Relaxed structures: Fm-3m RbCl(110) on R-3c Al2O3(01-12)

3 cells of RbCl(110) on 4 of Al2O3(01-12), with [1-10] along [2-1-10]; the film is strained by +4.1% and +2.5% in the plane and −2.1% along its normal. The learned potential PET-MAD placed the film on the substrate, for up to three pairs of terminations. DFT then relaxed up to 6 Å on each side of the interface, with the rest of the substrate held and the rest of the film rigid, and the same atoms of each slab alone.

The interface (80 Al, 24 Cl, 120 O and 24 Rb atoms), relaxed in r2SCAN+rVV10:
248
Lattice="4.7491 0 0 0 20.4581 0 0 0 48" pbc="T T F"
O 3.141 1.017 7.081
O 3.983 3.575 7.082
O 3.141 6.132 7.081
O 3.983 8.689 7.082
O 3.141 11.246 7.081
O 3.983 13.803 7.082
O 3.141 16.361 7.081
O 3.983 18.918 7.082
Al 4.614 0.123 7.489
Al 2.51 2.68 7.489
Al 4.614 5.237 7.489
Al 2.51 7.795 7.489
Al 4.614 10.352 7.489
Al 2.51 12.909 7.489
Al 4.614 15.466 7.489
Al 2.51 18.024 7.489
O 0.93 1.597 7.995
O 1.445 4.154 7.995
O 0.93 6.712 7.995
O 1.445 9.268 7.995
O 0.93 11.826 7.995
O 1.445 14.383 7.995
O 0.93 16.941 7.995
O 1.445 19.497 7.995
Al 2.357 0.474 8.77
Al 0.019 3.032 8.771
Al 2.357 5.589 8.77
Al 0.019 8.146 8.771
Al 2.357 10.703 8.77
Al 0.019 13.261 8.771
Al 2.357 15.818 8.77
Al 0.019 18.375 8.771
O 3.11 2.291 9.22
O 4.014 4.849 9.221
O 3.11 7.406 9.22
O 4.014 9.964 9.221
O 3.11 12.521 9.22
O 4.014 15.078 9.221
O 3.11 17.635 9.22
O 4.014 20.193 9.221
O 1.638 0.562 10.496
O 0.736 3.118 10.497
O 1.638 5.676 10.496
O 0.736 8.232 10.497
O 1.638 10.791 10.496
O 0.736 13.347 10.497
O 1.638 15.905 10.496
O 0.736 18.461 10.497
Al 2.376 2.348 10.882
Al 4.748 4.905 10.883
Al 2.376 7.463 10.882
Al 4.748 10.02 10.883
Al 2.376 12.577 10.882
Al 4.748 15.134 10.883
Al 2.376 17.692 10.882
Al 4.748 20.249 10.883
O 3.829 1.233 11.59
O 3.295 3.791 11.59
O 3.829 6.348 11.59
O 3.295 8.905 11.59
O 3.829 11.462 11.59
O 3.295 14.02 11.59
O 3.829 16.577 11.59
O 3.295 19.134 11.59
Al 2.375 0.119 12.298
Al 0 2.676 12.298
Al 2.375 5.233 12.298
Al 0 7.79 12.298
Al 2.375 10.348 12.298
Al 0 12.905 12.298
Al 2.375 15.462 12.298
Al 0 18.019 12.298
O 1.647 1.909 12.654
O 0.727 4.466 12.654
O 1.647 7.023 12.654
O 0.727 9.58 12.654
O 1.647 12.138 12.654
O 0.727 14.695 12.654
O 1.647 17.252 12.654
O 0.727 19.809 12.654
O 3.102 0.206 13.999
O 4.022 2.763 13.999
O 3.102 5.32 13.999
O 4.022 7.878 13.999
O 3.102 10.435 13.999
O 4.022 12.992 13.999
O 3.102 15.549 13.999
O 4.022 18.107 13.999
Al 2.375 1.996 14.354
Al 0 4.553 14.354
Al 2.375 7.11 14.354
Al 0 9.668 14.354
Al 2.375 12.225 14.354
Al 0 14.782 14.354
Al 2.375 17.339 14.354
Al 0 19.897 14.354
O 0.92 0.881 15.062
O 1.454 3.438 15.062
O 0.92 5.995 15.062
O 1.454 8.553 15.062
O 0.92 11.11 15.062
O 1.454 13.667 15.062
O 0.92 16.225 15.062
O 1.454 18.782 15.062
Al 0 2.323 15.77
Al 2.375 4.881 15.77
Al 0 7.438 15.77
Al 2.375 9.995 15.77
Al 0 12.552 15.77
Al 2.375 15.11 15.77
Al 0 17.667 15.77
Al 2.375 20.224 15.77
O 3.102 1.556 16.125
O 4.022 4.114 16.125
O 3.102 6.671 16.125
O 4.022 9.228 16.125
O 3.102 11.785 16.125
O 4.022 14.343 16.125
O 3.102 16.9 16.125
O 4.022 19.457 16.125
O 0.727 2.411 17.471
O 1.647 4.968 17.471
O 0.727 7.525 17.471
O 1.647 10.082 17.471
O 0.727 12.64 17.471
O 1.647 15.197 17.471
O 0.727 17.754 17.471
O 1.647 20.311 17.471
Al 2.375 1.643 17.826
Al 0 4.201 17.826
Al 2.375 6.758 17.826
Al 0 9.315 17.826
Al 2.375 11.873 17.826
Al 0 14.43 17.826
Al 2.375 16.987 17.826
Al 0 19.544 17.826
O 3.825 0.528 18.514
O 3.283 3.085 18.518
O 3.816 5.639 18.523
O 3.292 8.199 18.51
O 3.836 10.758 18.522
O 3.305 13.315 18.529
O 3.837 15.872 18.526
O 3.302 18.426 18.529
Al 4.739 1.974 19.218
Al 2.358 4.521 19.24
Al 4.734 7.083 19.216
Al 2.373 9.643 19.22
Al 2.39 14.758 19.241
Al 2.38 19.867 19.22
Al 0.008 12.199 19.251
Al 0.013 17.3 19.253
O 1.623 1.197 19.615
O 0.704 3.761 19.624
O 1.613 6.311 19.617
O 0.734 8.861 19.613
O 1.66 11.433 19.622
O 0.76 13.983 19.635
O 1.664 16.542 19.643
O 0.746 19.1 19.621
O 3.972 2.02 20.867
O 3.045 4.597 20.926
O 3.964 7.141 20.877
O 3.118 9.676 20.871
O 4.058 12.264 20.936
O 3.162 14.809 20.902
O 4.061 17.378 20.942
O 3.128 19.943 20.883
Al 2.324 1.31 21.32
Al 4.691 3.875 21.343
Al 2.303 6.342 21.338
Al 0.011 8.968 21.315
Al 2.398 11.539 21.343
Al 0.035 19.144 21.335
Al 0.066 14.028 21.369
Al 2.418 16.636 21.373
O 0.936 10.369 22.048
O 0.931 0.167 22.116
O 1.397 2.71 22.083
O 0.865 5.298 22.111
O 1.406 7.822 22.12
O 1.483 12.958 22.145
O 1.485 18.084 22.107
O 0.979 15.491 22.157
Al 4.54 6.745 22.548
Al 4.592 1.677 22.55
Al 2.482 9.332 22.568
Al 2.563 14.429 22.587
Al 2.538 19.538 22.558
Al 2.4 4.167 22.832
Al 4.675 11.794 22.794
Al 4.707 16.999 22.818
O 3.941 3.3 22.996
O 3.127 10.961 22.985
O 4.006 18.702 23.049
O 3.146 0.748 23.072
O 3.087 5.883 23.069
O 3.934 8.4 23.064
O 4.005 13.519 23.101
O 3.194 16.081 23.061
Cl 1.495 3.93 25.019
Cl 0.735 11.098 25.02
Cl 0.852 17.226 25.113
Rb 1.532 7.214 25.16
Rb 0.638 20.428 25.184
Rb 0.788 14.164 25.334
Rb 3.697 3.745 27.2
Rb 3.24 10.681 27.228
Rb 3.271 17.356 27.342
Cl 3.204 0.295 27.375
Cl 3.651 7.237 27.355
Cl 3.281 14.045 27.489
Rb 0.995 0.365 29.648
Cl 0.995 3.775 29.648
Rb 0.995 7.185 29.648
Cl 0.995 10.595 29.648
Rb 0.995 14.004 29.648
Cl 0.995 17.414 29.648
Cl 3.37 0.365 31.916
Rb 3.37 3.775 31.916
Cl 3.37 7.185 31.916
Rb 3.37 10.595 31.916
Cl 3.37 14.004 31.916
Rb 3.37 17.414 31.916
Rb 0.995 0.365 34.185
Cl 0.995 3.775 34.185
Rb 0.995 7.185 34.185
Cl 0.995 10.595 34.185
Rb 0.995 14.004 34.185
Cl 0.995 17.414 34.185
Cl 3.37 0.365 36.454
Rb 3.37 3.775 36.454
Cl 3.37 7.185 36.454
Rb 3.37 10.595 36.454
Cl 3.37 14.004 36.454
Rb 3.37 17.414 36.454
Rb 0.999 0.37 38.77
Cl 0.994 3.776 38.79
Rb 0.999 7.19 38.77
Cl 0.994 10.596 38.79
Rb 0.999 14.009 38.77
Cl 0.994 17.415 38.79
Cl 3.376 0.362 40.922
Rb 3.366 3.776 40.896
Cl 3.376 7.182 40.922
Rb 3.366 10.595 40.896
Cl 3.376 14.001 40.922
Rb 3.366 17.414 40.896

The strained slab of Fm-3m RbCl(110) alone (24 Cl and 24 Rb atoms), relaxed in r2SCAN+rVV10:
48
Lattice="4.7491 0 0 0 20.4581 0 0 0 28.8" pbc="T T F"
Cl 1.003 3.769 6.526
Cl 1.001 10.592 6.525
Cl 1.002 17.413 6.525
Rb 0.997 0.364 6.563
Rb 1 7.183 6.564
Rb 0.993 14.007 6.563
Cl 3.372 0.366 8.675
Rb 3.377 3.776 8.679
Cl 3.375 7.185 8.674
Rb 3.375 10.596 8.673
Cl 3.369 14.008 8.672
Rb 3.376 17.419 8.676
Rb 0.998 0.368 11.001
Cl 0.998 3.777 11.001
Rb 0.998 7.187 11.001
Cl 0.998 10.597 11.001
Rb 0.998 14.007 11.001
Cl 0.998 17.416 11.001
Cl 3.373 0.368 13.27
Rb 3.373 3.777 13.27
Cl 3.373 7.187 13.27
Rb 3.373 10.597 13.27
Cl 3.373 14.007 13.27
Rb 3.373 17.416 13.27
Rb 0.998 0.368 15.539
Cl 0.998 3.777 15.539
Rb 0.998 7.187 15.539
Cl 0.998 10.597 15.539
Rb 0.998 14.007 15.539
Cl 0.998 17.416 15.539
Cl 3.373 0.368 17.808
Rb 3.373 3.777 17.808
Cl 3.373 7.187 17.808
Rb 3.373 10.597 17.808
Cl 3.373 14.007 17.808
Rb 3.373 17.416 17.808
Rb 1.002 0.373 20.123
Cl 0.997 3.779 20.143
Rb 1.002 7.192 20.123
Cl 0.997 10.598 20.143
Rb 1.002 14.011 20.123
Cl 0.997 17.417 20.143
Rb 3.369 3.778 22.249
Rb 3.369 10.597 22.249
Rb 3.369 17.417 22.249
Cl 3.379 0.365 22.275
Cl 3.379 7.184 22.275
Cl 3.379 14.004 22.275
